Relaxed structures from a DFT study of Al on W's site paired with one W vacancy in Al5W (P6322)

They can include metastable forms and reference structures, such as a clean host or a free molecule. Learned potentials proposed many of the starting structures, and made any amorphous part.

A periodic cell (Al181W34), relaxed in r2SCAN:
215
Lattice="7.3038 -12.6506 0 -7.3038 -12.6506 0 0 0 -17.6674" pbc="T T T"
Al -1.609 -22.508 -17.666
Al 0.789 -21.089 -17.665
Al -1.646 -16.868 -17.665
Al 3.226 -16.863 -17.662
Al -4.05 -15.444 -17.663
Al -6.478 -14.072 -17.662
Al 3.253 -14.072 -17.656
Al -4.072 -12.649 -17.656
Al 0.788 -12.648 -17.658
Al 5.663 -12.647 -17.659
Al -6.477 -11.229 -17.655
Al -1.61 -11.221 -17.66
Al 3.258 -11.224 -17.666
Al -4.049 -9.859 -17.665
Al 0.823 -9.856 -17.655
Al -4.045 -7.005 -17.661
Al 0.824 -7.007 -17.664
Al -1.611 -5.634 -17.662
Al 3.253 -5.64 -17.664
Al 0.79 -4.21 -17.663
Al -1.607 -2.787 -17.66
W 0.01 -22.494 -15.453
Al -2.427 -21.086 -15.462
Al 0.006 -19.686 -15.46
W -2.432 -18.276 -15.462
W 2.441 -18.279 -15.462
Al 0.009 -16.878 -15.475
Al 4.872 -16.86 -15.46
Al -2.438 -15.464 -15.476
Al 2.431 -15.457 -15.462
W -4.858 -14.051 -15.454
W -0.001 -14.073 -15.486
W 4.872 -14.048 -15.458
Al -2.415 -12.651 -15.465
Al -7.289 -12.647 -15.452
Al 2.434 -12.638 -15.466
Al 4.88 -11.245 -15.463
W -2.436 -9.826 -15.488
W 2.454 -9.835 -15.474
Al -4.863 -8.438 -15.463
Al -0.004 -8.437 -15.468
Al -2.432 -7.024 -15.469
Al 2.436 -7.033 -15.462
W 0.005 -5.619 -15.465
Al 2.433 -4.216 -15.459
Al 0.007 -2.804 -15.458
Al -4.847 -11.245 -15.447
Al 0.005 -11.245 -15.427
Al -0.779 -21.099 -13.251
Al 1.628 -19.671 -13.257
Al -0.819 -18.304 -13.262
Al 4.054 -18.278 -13.261
Al -3.236 -16.889 -13.263
Al 1.651 -16.873 -13.268
Al -0.826 -15.476 -13.299
Al 4.048 -15.434 -13.263
Al -3.25 -14.098 -13.263
Al 1.593 -14.052 -13.26
Al 4.101 -12.648 -13.262
Al -0.817 -9.889 -13.252
Al 4.054 -9.862 -13.26
Al 1.637 -8.467 -13.253
Al -3.197 -8.435 -13.264
Al -0.829 -6.973 -13.281
Al 4.051 -7.023 -13.258
Al 1.617 -5.644 -13.266
Al -0.786 -4.198 -13.261
Al -0.805 -1.417 -13.251
Al -0.81 -23.883 -13.249
Al -5.68 -15.442 -13.25
Al -0.733 -12.651 -13.249
Al -5.633 -12.642 -13.239
Al -3.177 -11.213 -13.236
Al 1.59 -11.199 -13.234
Al -5.663 -9.868 -13.241
W 0.015 -19.697 -11.054
Al -2.424 -18.278 -11.052
Al 2.457 -18.299 -11.058
Al -4.86 -16.866 -11.059
Al 0.015 -16.917 -11.076
W -2.438 -15.499 -11.09
W 2.461 -15.49 -11.069
Al 0.016 -14.188 -11.082
Al -2.417 -12.701 -11.052
Al 2.459 -12.68 -11.076
Al -4.836 -8.444 -11.054
Al 0.026 -8.332 -11.094
W -2.409 -7.006 -11.07
W 2.458 -7.002 -11.056
Al 0.021 -5.593 -11.056
Al -2.419 -4.212 -11.064
Al 0.003 -22.5 -11.045
Al 4.872 -14.057 -11.045
Al -4.846 -14.049 -11.037
Al -7.302 -12.648 -11.04
W -4.82 -11.251 -11.012
W 4.864 -11.251 -11.047
Al -2.398 -9.83 -11.021
Al 2.44 -9.798 -11.049
Al 4.87 -8.434 -11.049
W 0.011 -2.796 -11.03
Al 0.649 -12.599 -8.979
Al 0.751 -21.104 -8.856
Al 0.863 -18.342 -8.857
Al 3.257 -16.923 -8.858
Al -1.605 -16.825 -8.851
Al 0.852 -15.469 -8.878
Al -4.051 -15.427 -8.854
Al -1.591 -14.044 -8.927
Al 3.14 -11.195 -8.889
Al 0.67 -9.897 -8.899
Al -1.606 -8.511 -8.901
Al -1.578 -5.645 -8.854
Al 0.794 -23.882 -8.838
Al -1.621 -19.654 -8.849
Al -4.028 -18.261 -8.844
Al 5.68 -15.439 -8.828
Al 3.208 -14.101 -8.838
Al -4.099 -12.629 -8.778
Al 5.604 -12.639 -8.835
W -1.768 -11.301 -8.838
Al -4.068 -9.882 -8.811
Al 5.655 -9.858 -8.846
Al 3.197 -8.423 -8.832
Al -3.99 -7.075 -8.819
Al 0.836 -7 -8.844
Al 0.802 -4.197 -8.826
Al 0.81 -1.407 -8.816
Al -2.51 -12.645 -6.659
Al 2.435 -12.604 -6.655
Al -0.023 -11.206 -6.69
Al -2.456 -9.824 -6.659
W -0.026 -22.48 -6.624
Al 2.366 -21.064 -6.635
Al -0.015 -19.691 -6.627
W 2.442 -18.297 -6.625
W -2.417 -18.241 -6.632
Al 0.026 -16.966 -6.631
Al -4.872 -16.858 -6.625
Al -2.466 -15.468 -6.635
Al 2.487 -15.532 -6.632
W -4.877 -14.053 -6.596
Al 0.034 -14.12 -6.644
W 4.818 -14.044 -6.623
Al 7.25 -12.656 -6.623
Al -4.991 -11.274 -6.584
Al 4.833 -11.232 -6.636
W 2.408 -9.834 -6.618
Al 0.078 -8.37 -6.62
Al 4.856 -8.429 -6.63
Al -2.405 -6.994 -6.641
Al 2.452 -7.005 -6.625
W 0.009 -5.607 -6.616
Al -2.421 -4.222 -6.628
Al -0.011 -2.806 -6.622
Al 1.607 -22.495 -4.398
Al -0.801 -21.088 -4.407
Al -3.25 -19.661 -4.415
Al 1.593 -19.635 -4.402
Al -0.843 -18.303 -4.395
Al 4.038 -18.273 -4.406
Al -3.238 -16.874 -4.399
Al 1.622 -16.843 -4.414
Al -0.839 -15.438 -4.385
Al 4.055 -15.443 -4.4
Al -3.243 -14.079 -4.413
Al 1.613 -14.082 -4.388
Al 6.474 -14.071 -4.418
Al -5.688 -12.675 -4.38
Al -0.798 -12.591 -4.409
Al 4.074 -12.641 -4.41
Al -3.3 -11.185 -4.385
Al 1.585 -11.242 -4.411
Al 6.468 -11.225 -4.412
Al -0.822 -9.855 -4.386
Al 4.038 -9.856 -4.418
Al -3.239 -8.393 -4.381
Al 1.665 -8.434 -4.402
Al -0.832 -7.022 -4.41
Al 1.614 -5.642 -4.412
Al -0.794 -4.217 -4.414
Al 1.611 -2.805 -4.415
Al -0.004 -22.494 -2.203
Al 2.427 -21.073 -2.176
W -0.002 -19.68 -2.202
Al -2.44 -18.279 -2.2
Al 2.429 -18.26 -2.2
Al -0.007 -16.865 -2.185
Al 4.87 -16.86 -2.19
W -2.445 -15.465 -2.196
W 2.44 -15.458 -2.197
Al -4.866 -14.062 -2.191
Al -0.01 -14.042 -2.231
Al 4.869 -14.048 -2.197
Al -2.439 -12.639 -2.175
Al 2.429 -12.648 -2.179
Al 7.294 -12.646 -2.192
W -4.881 -11.253 -2.194
W 0 -11.23 -2.173
W 4.863 -11.246 -2.206
Al -2.44 -9.826 -2.225
Al 2.431 -9.841 -2.2
Al 0.004 -8.428 -2.18
Al 4.867 -8.437 -2.203
W -2.441 -7.005 -2.19
W 2.433 -7.025 -2.209
Al -0.002 -5.62 -2.203
Al 2.43 -4.218 -2.197
W -0.001 -2.808 -2.212
Al -1.613 -19.661 -0.001
Al 0.823 -18.293 0
Al 0.82 -15.442 -0.004
Al -1.614 -14.072 -0.002
Al -1.643 -8.427 -0.002
Al 3.229 -8.431 0

A periodic cell (Al181W34), relaxed in r2SCAN:
215
Lattice="7.3038 -12.6506 0 -7.3038 -12.6506 0 0 0 -17.6674" pbc="T T T"
Al -1.608 -22.507 -17.665
Al 3.259 -19.654 -17.664
Al 3.226 -16.863 -17.663
Al -4.049 -15.443 -17.664
Al -6.477 -14.072 -17.661
Al 3.257 -14.075 -17.662
Al -4.073 -12.651 -17.662
Al 0.788 -12.649 -17.664
Al 5.666 -12.648 -17.658
Al -6.479 -11.229 -17.658
Al 0.826 -9.855 -17.664
Al -1.608 -5.633 -17.665
Al 0.79 -4.212 -17.663
Al -1.607 -2.787 -17.66
W 0.005 -22.494 -15.45
Al -2.429 -21.085 -15.464
Al 0 -19.686 -15.46
W -2.435 -18.276 -15.46
W 2.438 -18.279 -15.46
Al 0.008 -16.879 -15.475
Al 4.871 -16.86 -15.462
Al -2.437 -15.468 -15.479
Al 2.43 -15.46 -15.463
W -4.86 -14.053 -15.451
W -0.004 -14.066 -15.472
W 4.87 -14.049 -15.456
Al -2.427 -12.651 -15.482
Al -7.294 -12.649 -15.452
Al 2.44 -12.645 -15.484
Al -4.856 -11.244 -15.45
Al 4.878 -11.246 -15.461
W -2.439 -9.825 -15.49
W 2.453 -9.836 -15.481
Al -4.871 -8.438 -15.471
Al -0.004 -8.427 -15.494
Al -2.435 -7.022 -15.478
Al 2.44 -7.031 -15.466
W 0.003 -5.62 -15.46
Al 2.431 -4.217 -15.462
Al 0.004 -2.805 -15.457
Al 0.002 -11.241 -15.442
Al 1.616 -19.67 -13.259
Al -0.826 -18.305 -13.258
Al 4.046 -18.273 -13.261
Al -3.24 -16.897 -13.263
Al 1.646 -16.876 -13.265
Al -0.826 -15.488 -13.294
Al 4.048 -15.437 -13.261
Al -3.263 -14.117 -13.273
Al 1.605 -14.065 -13.261
Al -0.757 -12.668 -13.275
Al 4.093 -12.654 -13.255
Al 1.625 -11.206 -13.284
Al 4.054 -9.859 -13.257
Al -0.848 -9.843 -13.299
Al -3.224 -8.416 -13.279
Al 1.64 -8.447 -13.277
Al -0.837 -6.97 -13.284
Al 4.049 -7.027 -13.252
Al 1.614 -5.644 -13.262
Al -0.794 -4.198 -13.261
Al 1.613 -2.799 -13.252
Al -0.788 -21.102 -13.246
Al -5.646 -12.646 -13.239
Al -3.204 -11.207 -13.248
Al 6.485 -11.234 -13.246
Al -5.677 -9.867 -13.241
Al -0.811 -1.42 -13.25
W 0.008 -19.704 -11.052
Al 2.454 -18.301 -11.055
Al 0.015 -16.928 -11.067
W -2.442 -15.509 -11.096
W 2.455 -15.483 -11.068
Al 0.017 -14.208 -11.066
Al -2.49 -12.756 -11.062
Al -4.864 -8.434 -11.053
Al 0.015 -8.303 -11.091
W -2.423 -7.004 -11.082
Al 0.006 -5.58 -11.054
Al -2.428 -4.209 -11.06
Al 2.438 -4.227 -11.055
Al -0.008 -22.505 -11.042
Al -2.433 -18.288 -11.047
Al -4.876 -14.068 -11.04
Al 4.868 -14.06 -11.038
Al 2.461 -12.682 -11.023
Al 7.291 -12.651 -11.035
W -4.828 -11.253 -11.02
W 4.847 -11.259 -11.046
Al -0.048 -11.174 -10.983
Al -2.463 -9.781 -11.031
Al 2.458 -9.792 -11.048
Al 4.861 -8.439 -11.026
W 2.429 -7.036 -11.048
W 0.005 -2.798 -11.03
Al 0.748 -21.107 -8.852
Al 0.864 -18.352 -8.854
Al 3.256 -16.928 -8.856
Al -1.602 -16.834 -8.851
Al 0.852 -15.468 -8.865
Al -4.053 -15.44 -8.854
Al -1.595 -14.068 -8.92
Al 0.662 -12.603 -8.864
W -1.801 -11.345 -8.918
Al -1.499 -8.587 -8.89
Al -1.584 -5.656 -8.851
Al 0.79 -23.886 -8.839
Al -1.631 -19.662 -8.841
Al -4.033 -18.283 -8.84
Al 5.679 -15.442 -8.821
Al 3.209 -14.097 -8.82
Al -4.113 -12.638 -8.784
Al 5.587 -12.634 -8.827
Al 3.11 -11.156 -8.844
Al -4.074 -9.884 -8.819
Al 5.644 -9.86 -8.836
Al 3.113 -8.473 -8.81
Al -3.954 -7.096 -8.819
Al 0.818 -6.991 -8.848
Al 0.794 -4.204 -8.822
Al 0.803 -1.409 -8.811
Al 0.035 -11.039 -6.85
Al -2.476 -12.652 -6.675
Al -2.446 -9.832 -6.686
Al 0.142 -8.362 -6.681
W -0.009 -22.484 -6.621
Al 2.376 -21.065 -6.635
Al -0.009 -19.693 -6.625
W 2.452 -18.303 -6.628
W -2.412 -18.236 -6.631
Al 0.033 -16.965 -6.634
Al -4.87 -16.86 -6.623
Al -2.464 -15.47 -6.637
Al 2.492 -15.531 -6.63
W -4.871 -14.054 -6.598
Al 0.036 -14.12 -6.62
W 4.826 -14.048 -6.616
Al 7.256 -12.658 -6.621
Al 2.447 -12.586 -6.631
Al -4.976 -11.279 -6.589
Al 4.852 -11.229 -6.625
Al 4.868 -8.431 -6.63
Al -2.383 -7.006 -6.647
Al 2.467 -7.006 -6.623
W 0.013 -5.594 -6.604
Al -2.419 -4.224 -6.624
Al -0.007 -2.806 -6.619
W 2.484 -9.828 -6.542
Al -0.818 -23.876 -4.406
Al -0.789 -21.086 -4.404
Al -3.242 -19.667 -4.416
Al 1.6 -19.635 -4.402
Al -0.837 -18.301 -4.395
Al 4.049 -18.278 -4.411
Al -3.235 -16.875 -4.397
Al 1.63 -16.844 -4.415
Al -0.839 -15.439 -4.382
Al 4.058 -15.44 -4.397
Al -3.237 -14.078 -4.418
Al 1.622 -14.075 -4.388
Al 6.481 -14.072 -4.414
Al -5.678 -12.673 -4.383
Al -0.786 -12.566 -4.444
Al 4.082 -12.633 -4.407
Al -3.288 -11.184 -4.395
Al 1.584 -11.233 -4.418
Al 4.062 -9.851 -4.399
Al -5.683 -9.846 -4.399
Al -0.807 -9.85 -4.413
Al -3.228 -8.395 -4.387
Al 1.672 -8.427 -4.394
Al -0.823 -7.034 -4.425
Al 1.621 -5.64 -4.409
Al -0.791 -4.216 -4.411
Al 1.614 -2.805 -4.415
Al 0.004 -22.492 -2.201
Al -2.428 -21.082 -2.205
Al 2.434 -21.072 -2.181
W 0.004 -19.674 -2.199
Al -2.435 -18.277 -2.2
Al 2.434 -18.257 -2.201
Al -0.002 -16.861 -2.185
Al 4.871 -16.86 -2.193
W -2.442 -15.462 -2.194
W 2.44 -15.456 -2.197
Al -4.863 -14.062 -2.193
Al -0.011 -14.034 -2.236
Al 4.873 -14.047 -2.197
Al -2.432 -12.639 -2.191
Al 2.433 -12.644 -2.187
Al 7.3 -12.648 -2.192
W -4.875 -11.254 -2.194
W 0.004 -11.23 -2.179
W 4.87 -11.245 -2.201
Al -2.432 -9.826 -2.235
Al 2.435 -9.84 -2.197
Al 0.005 -8.428 -2.196
W -2.438 -7.002 -2.192
W 2.438 -7.024 -2.206
Al -0.001 -5.622 -2.204
Al 2.432 -4.218 -2.2
W 0.002 -2.808 -2.208
Al 0.788 -21.089 0.001
Al -1.611 -19.659 -0.001
Al -4.046 -18.287 0
Al 0.827 -18.292 0.001
Al -1.645 -16.869 0.001
Al 0.819 -15.436 -0.004
Al -1.61 -14.071 -0.006
Al -1.613 -11.219 -0.003
Al 3.261 -11.223 -0.002
Al -4.048 -9.859 -0.003
Al -1.646 -8.429 -0.013
Al 3.231 -8.43 -0.002
Al 0.826 -7.004 -0.003

A periodic cell (Al181W34), relaxed in r2SCAN:
215
Lattice="7.3038 -12.6506 0 -7.3038 -12.6506 0 0 0 -17.6674" pbc="T T T"
Al 0.82 -23.878 -17.657
Al -1.611 -22.505 -17.663
Al 3.257 -19.654 -17.663
Al 0.825 -18.294 -17.664
Al -1.646 -16.87 -17.666
Al 3.225 -16.862 -17.663
Al -4.052 -15.441 -17.664
Al 5.694 -15.434 -17.66
Al -6.48 -14.069 -17.662
Al 3.254 -14.069 -17.665
Al -4.076 -12.65 -17.663
Al 5.661 -12.645 -17.655
Al -1.61 -5.631 -17.664
Al 0.789 -4.208 -17.662
Al -0.002 -19.687 -15.46
W -2.436 -18.278 -15.46
W 2.437 -18.279 -15.46
Al 0.007 -16.88 -15.475
Al 4.87 -16.857 -15.461
Al -2.439 -15.47 -15.481
Al 2.429 -15.459 -15.464
W -4.866 -14.052 -15.455
W -0.007 -14.069 -15.481
W 4.866 -14.047 -15.453
Al -2.431 -12.654 -15.492
Al -7.299 -12.648 -15.451
Al 2.435 -12.647 -15.484
Al -4.861 -11.243 -15.454
Al 4.871 -11.244 -15.456
W -2.438 -9.827 -15.498
W 2.444 -9.836 -15.471
Al -4.872 -8.44 -15.476
Al -0.004 -8.425 -15.49
Al 4.871 -8.436 -15.462
Al -2.432 -7.019 -15.477
Al 2.435 -7.029 -15.465
W 0.001 -5.617 -15.463
Al 2.429 -4.215 -15.462
Al 0 -2.803 -15.456
W 0.003 -22.494 -15.45
Al 0 -11.243 -15.445
Al 1.617 -19.668 -13.261
Al -0.825 -18.304 -13.259
Al 4.05 -18.274 -13.263
Al -3.241 -16.9 -13.264
Al 1.647 -16.876 -13.266
Al -0.827 -15.484 -13.294
Al 4.048 -15.437 -13.258
Al -3.27 -14.125 -13.283
Al 1.601 -14.067 -13.262
Al -0.769 -12.679 -13.296
Al -3.207 -11.209 -13.264
Al 1.627 -11.215 -13.277
Al -0.847 -9.842 -13.301
Al -3.224 -8.409 -13.29
Al 1.634 -8.444 -13.26
Al -0.829 -6.975 -13.278
Al 4.048 -7.026 -13.254
Al 1.613 -5.642 -13.266
Al -0.792 -4.202 -13.257
Al 1.609 -2.798 -13.254
Al -0.787 -21.099 -13.247
Al 4.083 -12.654 -13.246
Al -5.649 -12.645 -13.242
Al 6.478 -11.233 -13.242
Al -5.682 -9.867 -13.243
Al 4.044 -9.854 -13.246
Al -0.816 -1.421 -13.248
W 0.014 -19.701 -11.052
Al 2.454 -18.296 -11.059
Al 0.015 -16.919 -11.072
W -2.445 -15.511 -11.102
W 2.455 -15.486 -11.066
Al 0.021 -14.182 -11.059
Al -2.497 -12.762 -11.098
Al -2.47 -9.777 -11.068
Al -4.862 -8.434 -11.062
Al 0.031 -8.325 -11.054
W -2.413 -7.006 -11.079
Al -2.423 -4.211 -11.058
Al 2.437 -4.224 -11.059
Al -0.008 -22.504 -11.042
Al -2.427 -18.284 -11.05
Al -4.879 -14.069 -11.044
Al 4.862 -14.059 -11.034
Al 2.442 -12.695 -11.002
Al 7.291 -12.65 -11.036
W -4.828 -11.254 -11.028
W 4.83 -11.25 -11.035
Al -0.031 -11.227 -11.032
Al 2.419 -9.787 -11.007
Al 4.866 -8.434 -11.036
W 2.447 -7.015 -11.049
Al 0.018 -5.595 -11.049
W 0.005 -2.797 -11.027
W -1.807 -11.317 -9.015
Al 0.759 -21.107 -8.851
Al 0.863 -18.343 -8.856
Al 3.255 -16.922 -8.855
Al -1.601 -16.827 -8.854
Al 0.846 -15.468 -8.867
Al -4.052 -15.435 -8.857
Al -1.6 -14.062 -8.942
Al -1.61 -8.525 -8.91
Al 0.798 -23.885 -8.84
Al -1.615 -19.654 -8.843
Al -4.026 -18.263 -8.842
Al 5.678 -15.438 -8.82
Al 3.205 -14.098 -8.809
Al -4.106 -12.634 -8.791
Al 0.623 -12.611 -8.774
Al 5.598 -12.64 -8.825
Al 3.142 -11.185 -8.841
Al -4.069 -9.892 -8.824
Al 5.654 -9.857 -8.834
Al 3.202 -8.418 -8.817
Al -3.985 -7.077 -8.824
Al 0.835 -7.024 -8.817
Al -1.579 -5.653 -8.85
Al 0.796 -4.208 -8.822
Al 0.81 -1.41 -8.808
Al 0.605 -9.982 -8.604
Al -2.396 -12.635 -6.716
Al -2.343 -9.893 -6.708
W 0.001 -22.481 -6.62
Al -2.432 -21.078 -6.619
Al 2.399 -21.068 -6.623
Al 0.001 -19.694 -6.623
W 2.45 -18.301 -6.625
W -2.407 -18.232 -6.631
Al 0.033 -16.966 -6.633
Al -4.869 -16.856 -6.623
Al -2.464 -15.468 -6.639
Al 2.49 -15.532 -6.627
Al 0.026 -14.14 -6.596
W -4.849 -14.042 -6.598
W 4.822 -14.045 -6.614
Al 7.264 -12.652 -6.617
Al 2.408 -12.565 -6.622
Al -4.959 -11.28 -6.589
Al 4.85 -11.227 -6.623
W 2.487 -9.788 -6.592
Al 0.102 -8.384 -6.553
Al -2.399 -7.011 -6.64
Al 2.467 -6.998 -6.617
W 0.008 -5.614 -6.609
Al -2.42 -4.227 -6.622
Al -0.005 -2.804 -6.619
Al 1.551 -11.222 -4.474
Al -0.817 -23.872 -4.406
Al -0.785 -21.088 -4.402
Al -3.239 -19.662 -4.413
Al 1.602 -19.638 -4.397
Al -0.834 -18.304 -4.394
Al 4.041 -18.276 -4.404
Al -3.237 -16.873 -4.396
Al 1.627 -16.844 -4.41
Al -0.841 -15.457 -4.37
Al -5.684 -15.447 -4.417
Al 4.056 -15.438 -4.396
Al -3.227 -14.068 -4.42
Al 1.617 -14.074 -4.384
Al 6.478 -14.068 -4.415
Al -5.672 -12.666 -4.382
Al -0.806 -12.601 -4.417
Al 4.078 -12.629 -4.41
Al -3.282 -11.188 -4.396
Al -0.804 -9.858 -4.404
Al 4.059 -9.856 -4.404
Al -5.673 -9.846 -4.399
Al -3.225 -8.407 -4.389
Al 1.691 -8.429 -4.39
Al -0.834 -7.016 -4.4
Al 1.614 -5.64 -4.407
Al -0.789 -4.214 -4.412
Al 0.002 -22.489 -2.2
Al -2.431 -21.084 -2.202
Al 2.43 -21.071 -2.182
W 0 -19.674 -2.196
Al -2.437 -18.276 -2.199
Al 2.43 -18.258 -2.197
Al -0.004 -16.866 -2.179
Al 4.871 -16.858 -2.191
W -2.447 -15.467 -2.19
W 2.44 -15.456 -2.196
Al -4.861 -14.059 -2.195
Al -0.009 -14.04 -2.232
Al 4.87 -14.042 -2.196
Al -2.438 -12.639 -2.193
Al 2.428 -12.633 -2.208
Al 7.298 -12.646 -2.191
W -4.881 -11.251 -2.187
W 0.005 -11.229 -2.187
W 4.872 -11.243 -2.2
Al -2.436 -9.826 -2.236
Al 2.435 -9.848 -2.21
Al 0.006 -8.428 -2.195
W -2.441 -7.001 -2.189
W 2.437 -7.022 -2.206
Al 0 -5.615 -2.2
Al 2.432 -4.215 -2.198
W 0.003 -2.803 -2.211
Al 0.786 -21.089 0.001
Al -1.615 -19.66 0.001
Al 0.82 -15.44 -0.003
Al -1.612 -14.071 -0.011
Al 0.789 -12.65 -0.004
Al -1.613 -11.22 -0.01
Al 3.257 -11.222 -0.003
Al -4.049 -9.858 -0.005
Al 0.823 -9.853 -0.001
Al -1.645 -8.427 -0.013
Al 3.227 -8.431 -0.002
Al 0.824 -7.002 -0.003
Al 3.255 -5.637 0.001

A periodic cell (Al181W34), relaxed in r2SCAN:
215
Lattice="7.3038 -12.6506 0 -7.3038 -12.6506 0 0 0 -17.6674" pbc="T T T"
Al 0.818 -23.877 -17.66
Al 3.255 -19.659 -17.665
Al -1.646 -16.871 -17.662
Al 3.233 -16.865 -17.66
Al -4.055 -15.447 -17.664
Al 3.26 -14.068 -17.664
Al -4.077 -12.652 -17.665
Al 0.793 -12.651 -17.659
Al 5.662 -12.645 -17.662
Al -1.619 -11.224 -17.664
Al 0.824 -9.848 -17.661
Al -1.61 -5.638 -17.665
W 0.001 -22.489 -15.458
Al -2.432 -21.077 -15.474
Al 2.429 -21.082 -15.476
Al 0 -19.679 -15.465
W -2.438 -18.273 -15.458
W 2.437 -18.268 -15.458
Al 0.005 -16.872 -15.475
Al -2.445 -15.465 -15.474
Al 2.431 -15.455 -15.462
W -4.872 -14.056 -15.463
W -0.006 -14.069 -15.479
W 4.87 -14.053 -15.462
Al -7.3 -12.652 -15.464
Al -2.442 -12.652 -15.489
Al 2.442 -12.649 -15.488
Al -4.864 -11.24 -15.462
Al 4.879 -11.243 -15.469
W -2.446 -9.825 -15.482
W 2.449 -9.834 -15.466
Al -0.003 -8.424 -15.49
Al -2.435 -7.02 -15.472
Al 2.432 -7.033 -15.464
W 0.002 -5.622 -15.463
Al -2.431 -4.21 -15.465
Al 2.427 -4.22 -15.466
Al 0.002 -2.81 -15.464
Al -0.003 -11.243 -15.435
Al -0.807 -23.88 -13.256
Al -0.788 -21.082 -13.256
Al 1.616 -19.657 -13.259
Al -0.828 -18.294 -13.26
Al 4.05 -18.273 -13.26
Al -3.24 -16.877 -13.261
Al 1.644 -16.865 -13.262
Al -0.835 -15.469 -13.292
Al 4.047 -15.433 -13.264
Al -3.276 -14.089 -13.275
Al 1.59 -14.052 -13.258
Al -0.798 -12.685 -13.292
Al 4.113 -12.65 -13.273
Al -5.656 -12.646 -13.265
Al -3.223 -11.216 -13.251
Al 1.638 -11.212 -13.286
Al -5.685 -9.85 -13.261
Al -0.859 -9.837 -13.291
Al 4.075 -9.848 -13.275
Al -3.242 -8.412 -13.28
Al -0.834 -6.984 -13.273
Al 4.043 -7.019 -13.255
Al 1.611 -5.649 -13.261
Al -0.789 -4.205 -13.26
Al 1.61 -2.8 -13.258
Al -0.808 -1.426 -13.261
Al 1.626 -8.459 -13.249
Al -0.008 -22.488 -11.054
Al 2.426 -21.084 -11.058
W 0.005 -19.674 -11.052
Al 2.451 -18.282 -11.055
Al 0.009 -16.885 -11.077
W -2.445 -15.458 -11.087
W 2.453 -15.473 -11.075
Al -4.885 -14.046 -11.053
Al 2.515 -12.697 -11.052
Al 7.297 -12.648 -11.052
W -4.893 -11.245 -11.077
Al -0.006 -11.249 -11.094
W 4.859 -11.242 -11.059
W -2.422 -7.022 -11.073
Al -2.423 -4.214 -11.059
Al 2.435 -4.219 -11.053
Al -2.424 -21.07 -11.046
Al -2.437 -18.265 -11.049
Al 0.002 -14.143 -11.045
Al 4.882 -14.065 -11.046
Al -2.519 -12.677 -11.03
Al -2.513 -9.804 -11.008
Al 2.489 -9.794 -11.039
Al -0.007 -8.347 -11.024
W 2.43 -7.034 -11.049
Al 0.013 -5.609 -11.048
W 0.006 -2.804 -11.03
Al 0.798 -23.881 -8.859
Al 0.777 -21.094 -8.855
Al 0.852 -18.323 -8.857
Al 3.256 -16.897 -8.86
Al -1.623 -16.828 -8.852
Al 0.868 -15.478 -8.86
Al -4.056 -15.431 -8.858
Al -1.613 -14.07 -8.892
Al 0.817 -12.696 -8.851
Al 3.246 -11.2 -8.862
Al -1.613 -19.64 -8.844
Al -4.042 -18.274 -8.836
Al -6.48 -14.061 -8.816
Al 3.228 -14.098 -8.817
Al -4.085 -12.591 -8.81
Al 5.645 -12.643 -8.833
Al -4.053 -9.895 -8.804
Al 0.79 -9.873 -8.757
Al 5.676 -9.843 -8.839
Al -1.661 -8.474 -8.829
Al 3.222 -8.41 -8.817
Al -4.003 -7.071 -8.826
Al 0.846 -7.019 -8.805
Al -1.594 -5.651 -8.849
Al 0.798 -4.212 -8.82
Al -1.612 -2.793 -8.818
Al -1.657 -11.226 -8.728
W -0.014 -11.424 -6.693
W 0.018 -22.482 -6.634
Al -2.419 -21.073 -6.613
Al 2.405 -21.046 -6.602
Al 0.001 -19.686 -6.625
W 2.424 -18.256 -6.631
W -2.416 -18.242 -6.631
Al -0.004 -16.954 -6.614
Al -4.869 -16.865 -6.624
Al -2.469 -15.469 -6.63
Al 2.488 -15.492 -6.61
W -4.843 -14.051 -6.621
Al 0.005 -14.095 -6.6
W 4.845 -14.046 -6.617
Al 2.46 -12.578 -6.613
Al 7.299 -12.65 -6.621
Al -2.466 -12.534 -6.558
Al -4.916 -11.258 -6.604
Al 4.873 -11.224 -6.625
W 2.488 -9.799 -6.607
Al 0.021 -8.532 -6.59
Al -2.429 -7.01 -6.628
Al 2.439 -7.025 -6.615
W 0.004 -5.639 -6.626
Al -2.421 -4.226 -6.621
Al 0.003 -2.81 -6.621
Al -0.853 -9.955 -4.489
Al -0.814 -23.871 -4.413
Al -0.777 -21.09 -4.404
Al -3.247 -19.668 -4.419
Al 1.606 -19.622 -4.399
Al -0.842 -18.297 -4.39
Al 4.044 -18.288 -4.404
Al -3.237 -16.875 -4.397
Al 1.63 -16.838 -4.402
Al 4.075 -15.451 -4.39
Al -5.678 -15.445 -4.425
Al -0.848 -15.416 -4.365
Al -3.215 -14.073 -4.403
Al 1.633 -14.098 -4.36
Al 6.481 -14.069 -4.425
Al -5.67 -12.663 -4.39
Al -0.793 -12.598 -4.399
Al 4.067 -12.622 -4.406
Al 1.54 -11.256 -4.45
Al -3.316 -11.173 -4.376
Al 4.04 -9.868 -4.404
Al -5.662 -9.846 -4.41
Al -3.176 -8.449 -4.433
Al 1.667 -8.429 -4.401
Al -0.848 -7.08 -4.437
Al 1.61 -5.651 -4.416
Al -0.783 -4.238 -4.42
Al -2.422 -9.834 -2.253
Al 0.007 -22.486 -2.208
Al -2.431 -21.086 -2.21
W 0.007 -19.671 -2.203
Al -2.44 -18.278 -2.202
Al 2.438 -18.262 -2.198
Al -0.002 -16.858 -2.176
W -2.449 -15.48 -2.176
W 2.455 -15.468 -2.181
Al -4.859 -14.059 -2.197
Al -0.003 -14.037 -2.229
Al 4.872 -14.042 -2.2
Al -2.435 -12.635 -2.199
Al 2.429 -12.636 -2.204
Al 7.299 -12.644 -2.197
W -4.892 -11.25 -2.175
W 4.876 -11.237 -2.197
Al 2.427 -9.851 -2.215
Al -0.006 -8.458 -2.227
Al -4.851 -8.425 -2.201
W -2.439 -7.009 -2.189
W 2.436 -7.031 -2.207
Al -0.004 -5.639 -2.214
Al -2.425 -4.218 -2.194
Al 2.427 -4.223 -2.205
W 0.004 -2.804 -2.22
W 0.009 -11.235 -2.139
Al -1.609 -22.5 -0.003
Al 0.796 -21.087 -0.008
Al -1.611 -19.658 -0.005
Al 0.828 -18.288 0
Al 0.822 -15.44 0
Al -1.613 -14.067 -0.01
Al 3.253 -11.221 -0.005
Al -4.047 -9.851 -0.006
Al -1.641 -8.435 -0.014
Al 3.231 -8.435 -0.007
Al 0.817 -7.014 -0.011
Al 3.252 -5.641 0
Al 0.787 -4.218 -0.006
Al -1.611 -2.789 -0.001
Al 0.822 -1.421 -0.001
